Relaxed structures from a DFT study of O at the Σ9 (221)[1-10] symmetric tilt grain boundary in bcc Mo

They can include metastable forms and reference structures, such as a clean host or a free molecule. Learned potentials proposed many of the starting structures, and made any amorphous part.

A slab (144 Mo and 1 O atoms), relaxed in r2SCAN with the first 21 atoms held:
145
Lattice="6.6838 6.6838 0 -6.6838 6.6838 0 0 0 37.46" pbc="T T F"
Mo -2.228 5.254 17.166
Mo 2.228 5.254 17.166
Mo 0 11.938 17.166
Mo -4.456 6.879 17.912
Mo 0 6.879 17.912
Mo 4.456 6.879 17.912
Mo 0 1.674 18.195
Mo -2.228 8.359 18.195
Mo 2.228 8.358 18.195
Mo 0 4.345 19.529
Mo -2.228 5.859 19.489
Mo 2.228 5.86 19.489
Mo -2.228 11.029 19.529
Mo 2.228 11.029 19.529
Mo 0 12.543 19.489
Mo -2.228 2.831 19.951
Mo 2.228 2.831 19.951
Mo 0 9.515 19.951
Mo 0 1.417 20.765
Mo -2.228 8.102 20.765
Mo 2.228 8.101 20.765
O -2.985 9.37 5.766
Mo -0.047 0.918 6.489
Mo 2.242 7.589 6.5
Mo -2.073 7.683 6.453
Mo 2.083 2.344 6.901
Mo -2.232 2.344 6.966
Mo 0.122 9.013 6.974
Mo -2.224 10.523 7.326
Mo 0.001 3.88 7.401
Mo 2.253 10.561 7.417
Mo -2.225 5.336 7.843
Mo 2.231 5.329 7.885
Mo 0.009 12.002 7.858
Mo 4.469 6.75 8.32
Mo -4.414 6.805 8.27
Mo 0.01 6.784 8.32
Mo -0.019 1.571 8.885
Mo -2.212 8.291 8.863
Mo 2.248 8.26 8.891
Mo -2.222 3.06 9.416
Mo 2.225 3.073 9.385
Mo 0.012 9.763 9.414
Mo -0.002 4.546 9.911
Mo 4.47 4.55 9.917
Mo -4.449 4.557 9.917
Mo -2.224 6.047 10.45
Mo 0.013 12.731 10.449
Mo 2.235 6.037 10.454
Mo -4.45 7.541 10.962
Mo -0.003 7.537 10.982
Mo 4.457 7.531 10.988
Mo 0.004 2.342 11.54
Mo -2.228 9.03 11.534
Mo 2.232 9.023 11.539
Mo 2.228 3.827 12.049
Mo -2.227 3.831 12.052
Mo 0.005 10.514 12.053
Mo -4.452 5.324 12.561
Mo 0.003 5.324 12.562
Mo 4.46 5.317 12.555
Mo 0.003 0.119 13.097
Mo -2.228 6.805 13.095
Mo 2.228 6.803 13.104
Mo -4.453 8.282 13.625
Mo 0.001 8.283 13.626
Mo 4.459 8.281 13.63
Mo 0.001 3.092 14.129
Mo -2.227 9.777 14.129
Mo 2.231 9.776 14.132
Mo -2.226 4.567 14.645
Mo 2.231 4.566 14.644
Mo 0.002 11.252 14.646
Mo -4.454 6.06 15.197
Mo -0.001 6.059 15.198
Mo 4.457 6.061 15.2
Mo 0.002 0.858 15.713
Mo -2.227 7.542 15.711
Mo 2.228 7.541 15.712
Mo -2.227 2.338 16.268
Mo 2.229 2.339 16.267
Mo 0.001 9.023 16.268
Mo 0.002 3.827 16.748
Mo -2.228 10.511 16.749
Mo 2.229 10.511 16.748
Mo -4.455 6.591 21.269
Mo 0 6.59 21.269
Mo 4.456 6.591 21.269
Mo -2.227 5.025 21.813
Mo 2.229 5.025 21.813
Mo 0.001 11.709 21.813
Mo 0.001 3.573 22.231
Mo -2.227 10.257 22.231
Mo 2.229 10.257 22.231
Mo -4.455 8.777 22.796
Mo 0.001 8.777 22.796
Mo 4.457 8.777 22.796
Mo 0.001 0.629 23.349
Mo -2.227 7.312 23.35
Mo 2.229 7.312 23.35
Mo -4.455 5.81 23.847
Mo 0.001 5.809 23.847
Mo 4.457 5.81 23.847
Mo -2.227 4.324 24.363
Mo 2.229 4.324 24.363
Mo 0.001 11.008 24.363
Mo 0.001 2.847 24.899
Mo -2.227 9.531 24.899
Mo 2.229 9.531 24.899
Mo -4.455 8.041 25.414
Mo 0.001 8.041 25.414
Mo 4.457 8.041 25.414
Mo -2.226 6.548 25.931
Mo 2.229 6.548 25.932
Mo 0.002 13.232 25.932
Mo -4.454 5.059 26.486
Mo 0.002 5.059 26.486
Mo 4.458 5.059 26.486
Mo -2.226 3.569 27.018
Mo 2.23 3.569 27.019
Mo 0.002 10.252 27.019
Mo 0.002 2.08 27.551
Mo -2.226 8.764 27.551
Mo 2.23 8.764 27.551
Mo -4.454 7.269 28.061
Mo 0.002 7.269 28.061
Mo 4.458 7.269 28.061
Mo -2.226 5.793 28.597
Mo 2.23 5.793 28.597
Mo 0.002 12.477 28.597
Mo 0.002 4.312 29.168
Mo -2.226 10.996 29.168
Mo 2.23 10.996 29.168
Mo -2.226 2.854 29.606
Mo 2.23 2.854 29.606
Mo 0.002 9.538 29.606
Mo 0.002 1.387 30.043
Mo -2.226 8.071 30.043
Mo 2.23 8.071 30.042
Mo -4.454 6.56 30.513
Mo 0.002 6.56 30.513
Mo 4.458 6.56 30.513
Mo -2.226 5.133 30.969
Mo 2.23 5.133 30.969
Mo 0.002 11.816 30.969

A slab (144 Mo and 1 O atoms), relaxed in r2SCAN with the first 21 atoms held:
145
Lattice="6.6838 6.6838 0 -6.6838 6.6838 0 0 0 37.46" pbc="T T F"
Mo -2.228 5.254 17.166
Mo 2.228 5.254 17.166
Mo 0 11.938 17.166
Mo -4.456 6.879 17.912
Mo 0 6.879 17.912
Mo 4.456 6.879 17.912
Mo 0 1.674 18.195
Mo -2.228 8.359 18.195
Mo 2.228 8.358 18.195
Mo 0 4.345 19.529
Mo -2.228 5.859 19.489
Mo 2.228 5.86 19.489
Mo -2.228 11.029 19.529
Mo 2.228 11.029 19.529
Mo 0 12.543 19.489
Mo -2.228 2.831 19.951
Mo 2.228 2.831 19.951
Mo 0 9.515 19.951
Mo 0 1.417 20.765
Mo -2.228 8.102 20.765
Mo 2.228 8.101 20.765
Mo 0 0.93 6.494
Mo -2.228 7.614 6.494
Mo 2.228 7.614 6.494
Mo -2.228 2.351 6.952
Mo 2.228 2.351 6.952
Mo 0 9.035 6.952
Mo 0 3.866 7.424
Mo -2.228 10.55 7.424
Mo 2.228 10.55 7.424
Mo -2.228 5.332 7.859
Mo 2.228 5.332 7.859
Mo 0 12.016 7.859
Mo -4.456 6.793 8.299
Mo 0 6.793 8.299
Mo 4.456 6.793 8.299
Mo 0 1.589 8.868
Mo -2.228 8.273 8.868
Mo 2.228 8.273 8.868
Mo -2.228 3.067 9.406
Mo 2.228 3.067 9.406
Mo 0 9.751 9.406
Mo -4.456 4.558 9.911
Mo 0 4.558 9.911
Mo 4.456 4.558 9.911
Mo -2.228 6.051 10.45
Mo 2.228 6.051 10.45
Mo 0 12.734 10.45
Mo -4.456 7.54 10.978
Mo 0 7.54 10.978
Mo 4.456 7.54 10.978
Mo 0 2.345 11.538
Mo -2.228 9.029 11.538
Mo 2.228 9.029 11.538
Mo -2.228 3.834 12.051
Mo 2.228 3.834 12.051
Mo 0 10.518 12.051
Mo -4.456 5.326 12.56
Mo 0 5.326 12.56
Mo 4.456 5.327 12.56
Mo 0 0.124 13.099
Mo -2.228 6.807 13.099
Mo 2.228 6.808 13.099
Mo -4.456 8.285 13.627
Mo 0 8.285 13.627
Mo 4.456 8.285 13.627
Mo 0 3.094 14.129
Mo -2.228 9.778 14.129
Mo 2.228 9.778 14.129
Mo -2.228 4.568 14.645
Mo 2.228 4.568 14.645
Mo 0 11.252 14.645
Mo -4.456 6.059 15.197
Mo 0 6.059 15.197
Mo 4.456 6.06 15.197
Mo 0 0.858 15.712
Mo -2.228 7.541 15.712
Mo 2.228 7.542 15.712
Mo -2.228 2.339 16.265
Mo 2.228 2.339 16.265
Mo 0 9.023 16.265
Mo 0 3.828 16.75
Mo -2.228 10.511 16.749
Mo 2.228 10.512 16.75
Mo -4.456 6.593 21.27
Mo 0 6.593 21.27
Mo 4.456 6.59 21.269
Mo -2.228 5.03 21.814
Mo 2.229 5.025 21.811
Mo -0.001 11.709 21.811
Mo 0 3.577 22.231
Mo -2.228 10.258 22.229
Mo 2.228 10.26 22.231
Mo -4.457 8.78 22.793
Mo 0.001 8.78 22.793
Mo 4.456 8.783 22.789
Mo -2.228 7.316 23.35
Mo 0 0.632 23.35
Mo 2.228 7.316 23.35
Mo -4.457 5.813 23.847
Mo 0.001 5.813 23.847
Mo 4.456 5.815 23.847
Mo -2.228 4.331 24.368
Mo 2.225 4.327 24.363
Mo 0.003 11.01 24.363
Mo -0.002 2.85 24.895
Mo -2.228 9.533 24.895
Mo 2.23 9.534 24.895
Mo -4.455 8.043 25.42
Mo -0.001 8.043 25.42
Mo 4.456 8.046 25.407
Mo 2.219 6.549 25.936
Mo -2.228 6.555 25.931
Mo 0.009 13.233 25.936
Mo -4.461 5.067 26.5
Mo 0.005 5.067 26.5
Mo 4.456 5.06 26.469
Mo -2.228 3.591 27.021
Mo 2.219 3.572 27.013
Mo 0.009 10.256 27.013
Mo -2.228 8.748 27.542
Mo 0.001 2.091 27.551
Mo 2.227 8.775 27.551
Mo 4.456 7.304 27.991
Mo -4.461 7.259 28.078
Mo 0.005 7.259 28.078
Mo -2.228 5.809 28.615
Mo 2.264 5.814 28.618
Mo -0.037 12.498 28.618
Mo -2.228 10.979 29.053
Mo 0.033 4.333 29.188
Mo 2.195 11.017 29.188
Mo -2.228 2.884 29.587
Mo 2.241 2.867 29.607
Mo -0.014 9.551 29.607
Mo -0.006 1.392 30.031
Mo -2.228 8.066 30.044
Mo 2.233 8.076 30.032
Mo -4.466 6.529 30.534
Mo 0.01 6.529 30.534
Mo 4.456 6.71 30.525
Mo -2.228 5.134 30.977
Mo 2.565 5.064 31.026
Mo -0.337 11.748 31.026
O 4.456 5.308 31.972

A slab (144 Mo and 1 O atoms), relaxed in r2SCAN with the first 21 atoms held:
145
Lattice="6.6838 6.6838 0 -6.6838 6.6838 0 0 0 37.46" pbc="T T F"
Mo -2.228 5.254 17.166
Mo 2.228 5.254 17.166
Mo 0 11.938 17.166
Mo -4.456 6.879 17.912
Mo 0 6.879 17.912
Mo 4.456 6.879 17.912
Mo 0 1.674 18.195
Mo -2.228 8.359 18.195
Mo 2.228 8.358 18.195
Mo 0 4.345 19.529
Mo -2.228 5.859 19.489
Mo 2.228 5.86 19.489
Mo -2.228 11.029 19.529
Mo 2.228 11.029 19.529
Mo 0 12.543 19.489
Mo -2.228 2.831 19.951
Mo 2.228 2.831 19.951
Mo 0 9.515 19.951
Mo 0 1.417 20.765
Mo -2.228 8.102 20.765
Mo 2.228 8.101 20.765
O 2.858 4.167 6.216
Mo 0.045 0.94 6.488
Mo -2.243 7.566 6.506
Mo 2.227 7.684 6.478
Mo 2.205 2.379 6.898
Mo -2.248 2.352 6.956
Mo -0.005 9.025 6.951
Mo -0.093 3.854 7.437
Mo -2.166 10.504 7.387
Mo 2.221 10.549 7.424
Mo 2.237 5.358 7.781
Mo -2.239 5.338 7.858
Mo -0.004 12.003 7.857
Mo -4.47 6.773 8.312
Mo 0.009 6.773 8.297
Mo 4.448 6.79 8.32
Mo 0.011 1.585 8.857
Mo -2.245 8.274 8.864
Mo 2.224 8.274 8.876
Mo -2.231 3.064 9.414
Mo 2.222 3.065 9.406
Mo 0.005 9.745 9.418
Mo -4.456 4.563 9.916
Mo 0.003 4.566 9.905
Mo 4.449 4.562 9.899
Mo 2.221 6.047 10.439
Mo -2.224 6.048 10.461
Mo -0.004 12.73 10.454
Mo -4.456 7.541 10.981
Mo -0.003 7.541 10.979
Mo 4.458 7.537 10.973
Mo 0.002 2.345 11.533
Mo -2.229 9.032 11.535
Mo 2.227 9.023 11.545
Mo -2.227 3.835 12.048
Mo 2.227 3.834 12.049
Mo -0.001 10.519 12.051
Mo -4.456 5.324 12.561
Mo 0.002 5.325 12.561
Mo 4.455 5.323 12.56
Mo -0.001 0.125 13.096
Mo -2.23 6.809 13.099
Mo 2.23 6.804 13.093
Mo -4.457 8.285 13.627
Mo 0 8.281 13.63
Mo 4.457 8.282 13.628
Mo -0.001 3.095 14.126
Mo -2.228 9.778 14.127
Mo 2.228 9.777 14.129
Mo -2.228 4.567 14.647
Mo 2.229 4.568 14.646
Mo 0 11.25 14.646
Mo -4.457 6.06 15.196
Mo 0 6.06 15.195
Mo 4.457 6.06 15.195
Mo 0.001 0.857 15.713
Mo -2.23 7.542 15.713
Mo 2.229 7.541 15.713
Mo -2.228 2.339 16.264
Mo 2.227 2.339 16.262
Mo 0 9.022 16.264
Mo -0.001 3.827 16.75
Mo 2.228 10.51 16.75
Mo -2.227 10.511 16.75
Mo -4.456 6.591 21.27
Mo 0 6.591 21.27
Mo 4.456 6.591 21.27
Mo -2.227 5.025 21.813
Mo 2.229 5.025 21.813
Mo 0.001 11.709 21.813
Mo 0.001 3.573 22.231
Mo -2.227 10.257 22.231
Mo 2.229 10.257 22.231
Mo -4.455 8.778 22.796
Mo 0.001 8.778 22.796
Mo 4.456 8.778 22.796
Mo 0.001 0.629 23.35
Mo 2.229 7.313 23.35
Mo -2.227 7.312 23.35
Mo -4.455 5.81 23.848
Mo 0.001 5.81 23.848
Mo 4.457 5.81 23.848
Mo -2.227 4.325 24.363
Mo 2.229 4.325 24.363
Mo 0.001 11.009 24.363
Mo 0.001 2.847 24.899
Mo -2.227 9.531 24.899
Mo 2.229 9.531 24.899
Mo -4.455 8.041 25.414
Mo 0.001 8.041 25.414
Mo 4.457 8.041 25.414
Mo -2.227 6.548 25.932
Mo 2.229 6.548 25.932
Mo 0.001 13.232 25.932
Mo -4.455 5.06 26.487
Mo 0.001 5.06 26.487
Mo 4.457 5.06 26.487
Mo -2.227 3.569 27.019
Mo 2.229 3.569 27.019
Mo 0.001 10.253 27.019
Mo 0.001 2.08 27.551
Mo -2.227 8.764 27.551
Mo 2.229 8.764 27.551
Mo -4.454 7.269 28.061
Mo 0.001 7.269 28.062
Mo 4.457 7.269 28.062
Mo -2.226 5.793 28.597
Mo 2.229 5.794 28.597
Mo 0.002 12.477 28.597
Mo 0.002 4.312 29.168
Mo -2.226 10.996 29.168
Mo 2.229 10.996 29.168
Mo -2.227 2.854 29.607
Mo 2.229 2.854 29.607
Mo 0.001 9.538 29.607
Mo 0.002 1.387 30.043
Mo -2.226 8.071 30.043
Mo 2.229 8.071 30.043
Mo -4.454 6.56 30.513
Mo 0.001 6.56 30.513
Mo 4.457 6.56 30.513
Mo -2.226 5.133 30.97
Mo 2.229 5.133 30.97
Mo 0.002 11.817 30.97

A slab (143 Mo and 1 O atoms), relaxed in r2SCAN with the first 21 atoms held:
144
Lattice="6.6838 6.6838 0 -6.6838 6.6838 0 0 0 37.46" pbc="T T F"
Mo -2.228 5.254 17.166
Mo 2.228 5.254 17.166
Mo 0 11.938 17.166
Mo -4.456 6.879 17.912
Mo 0 6.879 17.912
Mo 4.456 6.879 17.912
Mo 0 1.674 18.195
Mo -2.228 8.359 18.195
Mo 2.228 8.358 18.195
Mo 0 4.345 19.529
Mo -2.228 5.859 19.489
Mo 2.228 5.86 19.489
Mo -2.228 11.029 19.529
Mo 2.228 11.029 19.529
Mo 0 12.543 19.489
Mo -2.228 2.831 19.951
Mo 2.228 2.831 19.951
Mo 0 9.515 19.951
Mo 0 1.417 20.765
Mo -2.228 8.102 20.765
Mo 2.228 8.101 20.765
Mo 0 0.929 6.494
Mo -2.228 7.613 6.493
Mo 2.228 7.613 6.493
Mo -2.228 2.351 6.952
Mo 2.228 2.351 6.952
Mo 0 9.034 6.951
Mo 0 3.865 7.423
Mo -2.228 10.549 7.423
Mo 2.228 10.549 7.423
Mo -2.228 5.331 7.859
Mo 2.228 5.331 7.859
Mo 0 12.015 7.858
Mo -4.456 6.792 8.299
Mo 0 6.792 8.299
Mo 4.456 6.792 8.299
Mo 0 1.589 8.868
Mo -2.228 8.272 8.868
Mo 2.228 8.272 8.868
Mo -2.228 3.066 9.406
Mo 2.228 3.066 9.406
Mo 0 9.75 9.406
Mo -4.456 4.557 9.911
Mo 0 4.557 9.911
Mo 4.456 4.557 9.911
Mo -2.228 6.05 10.45
Mo 2.228 6.05 10.45
Mo 0 12.734 10.45
Mo -4.456 7.539 10.977
Mo 0 7.539 10.977
Mo 4.456 7.539 10.977
Mo 0 2.345 11.538
Mo -2.228 9.028 11.538
Mo 2.228 9.028 11.538
Mo -2.228 3.833 12.051
Mo 2.228 3.833 12.051
Mo 0 10.517 12.051
Mo -4.456 5.326 12.56
Mo 0 5.326 12.56
Mo 4.456 5.326 12.56
Mo 0 0.123 13.098
Mo -2.228 6.807 13.098
Mo 2.228 6.807 13.098
Mo -4.456 8.284 13.627
Mo 0 8.285 13.627
Mo 4.456 8.284 13.627
Mo 0 3.094 14.129
Mo -2.228 9.778 14.129
Mo 2.228 9.778 14.129
Mo -2.228 4.568 14.645
Mo 2.228 4.568 14.645
Mo 0 11.252 14.645
Mo -4.455 6.059 15.197
Mo 0 6.059 15.197
Mo 4.456 6.059 15.197
Mo 0 0.859 15.713
Mo -2.228 7.542 15.712
Mo 2.228 7.542 15.712
Mo -2.228 2.339 16.265
Mo 2.228 2.339 16.265
Mo 0 9.023 16.265
Mo 0 3.828 16.75
Mo -2.227 10.511 16.748
Mo 2.228 10.511 16.748
Mo -4.455 6.588 21.265
Mo 0 6.59 21.268
Mo 4.455 6.588 21.265
Mo -2.23 5.025 21.814
Mo 2.23 5.025 21.814
Mo 0 11.71 21.815
Mo 0 3.576 22.235
Mo -2.225 10.258 22.228
Mo 2.225 10.257 22.228
Mo -4.456 8.777 22.793
Mo 0 8.78 22.793
Mo 4.456 8.777 22.793
Mo 0 0.63 23.338
Mo -2.231 7.312 23.349
Mo 2.231 7.312 23.349
Mo 0 5.81 23.841
Mo -4.463 5.81 23.855
Mo 4.463 5.81 23.855
Mo -2.235 4.326 24.361
Mo 2.235 4.326 24.361
Mo 0 11.005 24.371
Mo 0 2.844 24.883
Mo -2.226 9.528 24.897
Mo 2.226 9.528 24.897
Mo -4.461 8.038 25.412
Mo 0 8.036 25.412
Mo 4.461 8.038 25.412
Mo -2.227 6.547 25.932
Mo 2.228 6.547 25.932
Mo 0 13.216 25.967
Mo -4.47 5.062 26.493
Mo 0 5.052 26.476
Mo 4.471 5.062 26.493
Mo -2.228 3.569 27.012
Mo 2.228 3.569 27.012
Mo 0 10.251 27.028
Mo 0 2.078 27.543
Mo -2.241 8.753 27.537
Mo 2.241 8.753 27.537
Mo -4.469 7.264 28.068
Mo 0 7.296 28.069
Mo 4.469 7.263 28.068
Mo -2.238 5.804 28.593
Mo 2.238 5.805 28.593
Mo 0 12.432 28.708
Mo -2.215 10.964 29.106
Mo 2.216 10.964 29.106
Mo 0 4.38 29.155
Mo -2.242 2.87 29.59
Mo 2.242 2.87 29.59
Mo 0 9.484 29.556
Mo 0 1.594 30.005
Mo -2.251 8.023 30.037
Mo 2.251 8.023 30.037
Mo -4.51 6.516 30.476
Mo 4.51 6.516 30.476
Mo 0 6.551 30.536
O 0 13.11 30.831
Mo -2.265 5.144 30.963
Mo 2.266 5.144 30.963

A slab (144 Mo and 1 O atoms), relaxed in r2SCAN with the first 21 atoms held:
145
Lattice="6.6838 6.6838 0 -6.6838 6.6838 0 0 0 37.46" pbc="T T F"
Mo -2.228 5.254 17.166
Mo 2.228 5.254 17.166
Mo 0 11.938 17.166
Mo -4.456 6.879 17.912
Mo 0 6.879 17.912
Mo 4.456 6.879 17.912
Mo 0 1.674 18.195
Mo -2.228 8.359 18.195
Mo 2.228 8.358 18.195
Mo 0 4.345 19.529
Mo -2.228 5.859 19.489
Mo 2.228 5.86 19.489
Mo -2.228 11.029 19.529
Mo 2.228 11.029 19.529
Mo 0 12.543 19.489
Mo -2.228 2.831 19.951
Mo 2.228 2.831 19.951
Mo 0 9.515 19.951
Mo 0 1.417 20.765
Mo -2.228 8.102 20.765
Mo 2.228 8.101 20.765
Mo 0.201 0.883 6.539
Mo -2.203 7.618 6.488
Mo 2.235 7.694 6.495
O -5.309 5.686 6.575
Mo -2.222 2.383 6.921
Mo 2.245 2.419 6.939
Mo -0.004 9.004 6.977
Mo 2.244 10.64 7.321
Mo 0.011 3.868 7.403
Mo -2.252 10.546 7.437
Mo -2.139 5.33 7.856
Mo 2.227 5.354 7.862
Mo -0.129 11.921 7.904
Mo -4.425 6.801 8.239
Mo 0.025 6.805 8.309
Mo 4.469 6.818 8.282
Mo 0.016 1.588 8.867
Mo -2.236 8.266 8.877
Mo 2.247 8.293 8.878
Mo -2.232 3.074 9.376
Mo 2.226 3.067 9.42
Mo 0.014 9.746 9.414
Mo -4.449 4.557 9.893
Mo 0.009 4.556 9.92
Mo 4.425 4.556 9.947
Mo -2.229 6.048 10.447
Mo 0.002 12.73 10.446
Mo 2.229 6.058 10.45
Mo -4.459 7.528 10.975
Mo -0.002 7.537 10.992
Mo 4.463 7.545 10.971
Mo -0.005 2.347 11.533
Mo -2.227 9.024 11.539
Mo 2.232 9.03 11.536
Mo -2.231 3.836 12.044
Mo 2.222 3.827 12.063
Mo 0.001 10.518 12.05
Mo -4.454 5.326 12.557
Mo 0.001 5.328 12.559
Mo 4.452 5.325 12.562
Mo -0.002 0.12 13.101
Mo -2.231 6.805 13.102
Mo 2.231 6.808 13.098
Mo -4.459 8.282 13.626
Mo 0.001 8.284 13.631
Mo 4.456 8.284 13.625
Mo -0.004 3.09 14.131
Mo -2.228 9.775 14.131
Mo 2.229 9.779 14.127
Mo -2.226 4.568 14.642
Mo 2.226 4.566 14.647
Mo 0 11.253 14.643
Mo -4.457 6.059 15.198
Mo 0 6.058 15.197
Mo 4.454 6.058 15.199
Mo 0 0.859 15.711
Mo -2.23 7.542 15.711
Mo 2.229 7.543 15.712
Mo -2.229 2.338 16.267
Mo 2.228 2.339 16.265
Mo 0.001 9.023 16.267
Mo -2.227 10.511 16.748
Mo 2.229 10.512 16.747
Mo -0.002 3.827 16.75
Mo -4.455 6.59 21.27
Mo 0 6.591 21.27
Mo 4.457 6.59 21.269
Mo -2.227 5.025 21.813
Mo 2.229 5.024 21.813
Mo 0.001 11.708 21.813
Mo 0.001 3.573 22.231
Mo -2.227 10.257 22.231
Mo 2.229 10.257 22.231
Mo -4.455 8.777 22.796
Mo 0.001 8.777 22.796
Mo 4.457 8.777 22.796
Mo 0.001 0.628 23.35
Mo -2.227 7.312 23.35
Mo 2.229 7.312 23.349
Mo -4.454 5.809 23.848
Mo 0.002 5.809 23.848
Mo 4.457 5.809 23.847
Mo -2.226 4.324 24.363
Mo 2.23 4.324 24.363
Mo 0.002 11.008 24.363
Mo 0.002 2.847 24.899
Mo -2.226 9.531 24.899
Mo 2.23 9.531 24.899
Mo -4.454 8.041 25.414
Mo 0.002 8.04 25.414
Mo 4.458 8.04 25.414
Mo -2.226 6.548 25.932
Mo 2.23 6.548 25.932
Mo 0.002 13.232 25.932
Mo -4.454 5.059 26.486
Mo 0.002 5.059 26.487
Mo 4.458 5.059 26.487
Mo -2.226 3.568 27.019
Mo 2.23 3.568 27.019
Mo 0.002 10.252 27.019
Mo 0.002 2.08 27.551
Mo -2.225 8.764 27.551
Mo 2.23 8.764 27.551
Mo -4.453 7.269 28.061
Mo 0.003 7.269 28.061
Mo 4.458 7.269 28.061
Mo -2.225 5.793 28.597
Mo 2.231 5.793 28.597
Mo 0.003 12.477 28.597
Mo 0.003 4.312 29.168
Mo -2.225 10.995 29.168
Mo 2.231 10.995 29.168
Mo -2.225 2.854 29.606
Mo 2.231 2.854 29.607
Mo 0.003 9.537 29.607
Mo 0.003 1.386 30.042
Mo -2.225 8.07 30.042
Mo 2.231 8.07 30.042
Mo -4.453 6.559 30.513
Mo 0.003 6.559 30.513
Mo 4.459 6.559 30.513
Mo -2.225 5.132 30.969
Mo 2.231 5.132 30.969
Mo 0.003 11.816 30.969

A slab (144 Mo and 1 O atoms), relaxed in r2SCAN with the first 21 atoms held:
145
Lattice="6.6838 6.6838 0 -6.6838 6.6838 0 0 0 37.46" pbc="T T F"
Mo -2.228 5.254 17.166
Mo 2.228 5.254 17.166
Mo 0 11.938 17.166
Mo -4.456 6.879 17.912
Mo 0 6.879 17.912
Mo 4.456 6.879 17.912
Mo 0 1.674 18.195
Mo -2.228 8.359 18.195
Mo 2.228 8.358 18.195
Mo 0 4.345 19.529
Mo -2.228 5.859 19.489
Mo 2.228 5.86 19.489
Mo -2.228 11.029 19.529
Mo 2.228 11.029 19.529
Mo 0 12.543 19.489
Mo -2.228 2.831 19.951
Mo 2.228 2.831 19.951
Mo 0 9.515 19.951
Mo 0 1.417 20.765
Mo -2.228 8.102 20.765
Mo 2.228 8.101 20.765
Mo -0.203 0.884 6.538
Mo 2.201 7.619 6.487
Mo -2.237 7.695 6.494
O 5.309 5.685 6.573
Mo -2.248 2.422 6.938
Mo 2.221 2.384 6.919
Mo 0.003 9.005 6.975
Mo -2.247 10.643 7.321
Mo -0.013 3.87 7.402
Mo 2.25 10.547 7.435
Mo 2.137 5.332 7.855
Mo -2.229 5.356 7.861
Mo 0.128 11.922 7.903
Mo 4.424 6.801 8.238
Mo -4.471 6.819 8.282
Mo -0.026 6.806 8.308
Mo -0.018 1.59 8.866
Mo -2.249 8.294 8.877
Mo 2.235 8.267 8.876
Mo -2.227 3.067 9.419
Mo 2.23 3.075 9.375
Mo -0.015 9.747 9.413
Mo -4.427 4.556 9.946
Mo -0.011 4.557 9.919
Mo 4.448 4.559 9.892
Mo 2.228 6.049 10.446
Mo -2.231 6.059 10.45
Mo -0.003 12.731 10.445
Mo -4.464 7.546 10.97
Mo 0.001 7.538 10.991
Mo 4.458 7.529 10.974
Mo 0.003 2.348 11.532
Mo -2.233 9.031 11.535
Mo 2.225 9.025 11.538
Mo 2.23 3.837 12.043
Mo -0.002 10.519 12.049
Mo -2.223 3.828 12.062
Mo -4.453 5.326 12.562
Mo -0.002 5.329 12.558
Mo 4.453 5.327 12.556
Mo 0.001 0.121 13.1
Mo -2.232 6.809 13.097
Mo 2.23 6.806 13.101
Mo -4.457 8.285 13.624
Mo -0.001 8.284 13.63
Mo 4.458 8.283 13.626
Mo 0.003 3.091 14.13
Mo -2.229 9.78 14.127
Mo 2.227 9.775 14.131
Mo -2.226 4.567 14.646
Mo 2.225 4.569 14.642
Mo 0 11.253 14.643
Mo -4.455 6.059 15.198
Mo -0.001 6.059 15.197
Mo 4.457 6.06 15.198
Mo -0.001 0.859 15.711
Mo -2.229 7.544 15.712
Mo 2.229 7.542 15.711
Mo -2.228 2.339 16.265
Mo 2.229 2.338 16.267
Mo -0.001 9.023 16.267
Mo -2.229 10.513 16.747
Mo 2.226 10.511 16.748
Mo 0.002 3.828 16.75
Mo -4.456 6.591 21.269
Mo 0 6.591 21.27
Mo 4.456 6.59 21.27
Mo -2.228 5.025 21.813
Mo 2.228 5.025 21.813
Mo 0 11.709 21.813
Mo 0 3.573 22.231
Mo -2.228 10.258 22.231
Mo 2.228 10.257 22.231
Mo -4.456 8.778 22.796
Mo 0 8.778 22.796
Mo 4.456 8.777 22.796
Mo 0 0.629 23.35
Mo -2.228 7.313 23.349
Mo 2.228 7.312 23.35
Mo -4.456 5.81 23.847
Mo 0 5.81 23.847
Mo 4.456 5.81 23.848
Mo -2.228 4.325 24.363
Mo 2.228 4.325 24.363
Mo 0 11.009 24.363
Mo 0 2.848 24.899
Mo -2.228 9.532 24.899
Mo 2.228 9.532 24.899
Mo -4.456 8.041 25.414
Mo 0 8.041 25.414
Mo 4.456 8.041 25.414
Mo -2.228 6.549 25.931
Mo 2.228 6.549 25.931
Mo 0 13.233 25.931
Mo -4.456 5.06 26.486
Mo 0 5.06 26.486
Mo 4.456 5.06 26.486
Mo -2.228 3.569 27.018
Mo 2.228 3.569 27.019
Mo 0 10.253 27.019
Mo 0 2.081 27.551
Mo -2.228 8.765 27.551
Mo 2.228 8.765 27.551
Mo -4.456 7.27 28.061
Mo 0 7.27 28.061
Mo 4.456 7.27 28.061
Mo -2.228 5.794 28.597
Mo 2.228 5.794 28.597
Mo 0 12.478 28.597
Mo 0 4.313 29.168
Mo -2.228 10.996 29.168
Mo 2.228 10.996 29.168
Mo -2.228 2.855 29.606
Mo 2.228 2.855 29.606
Mo 0 9.539 29.606
Mo 0 1.388 30.042
Mo -2.228 8.072 30.042
Mo 2.228 8.072 30.042
Mo -4.456 6.56 30.513
Mo 0 6.56 30.513
Mo 4.456 6.561 30.513
Mo -2.228 5.133 30.969
Mo 2.228 5.133 30.969
Mo 0 11.817 30.969
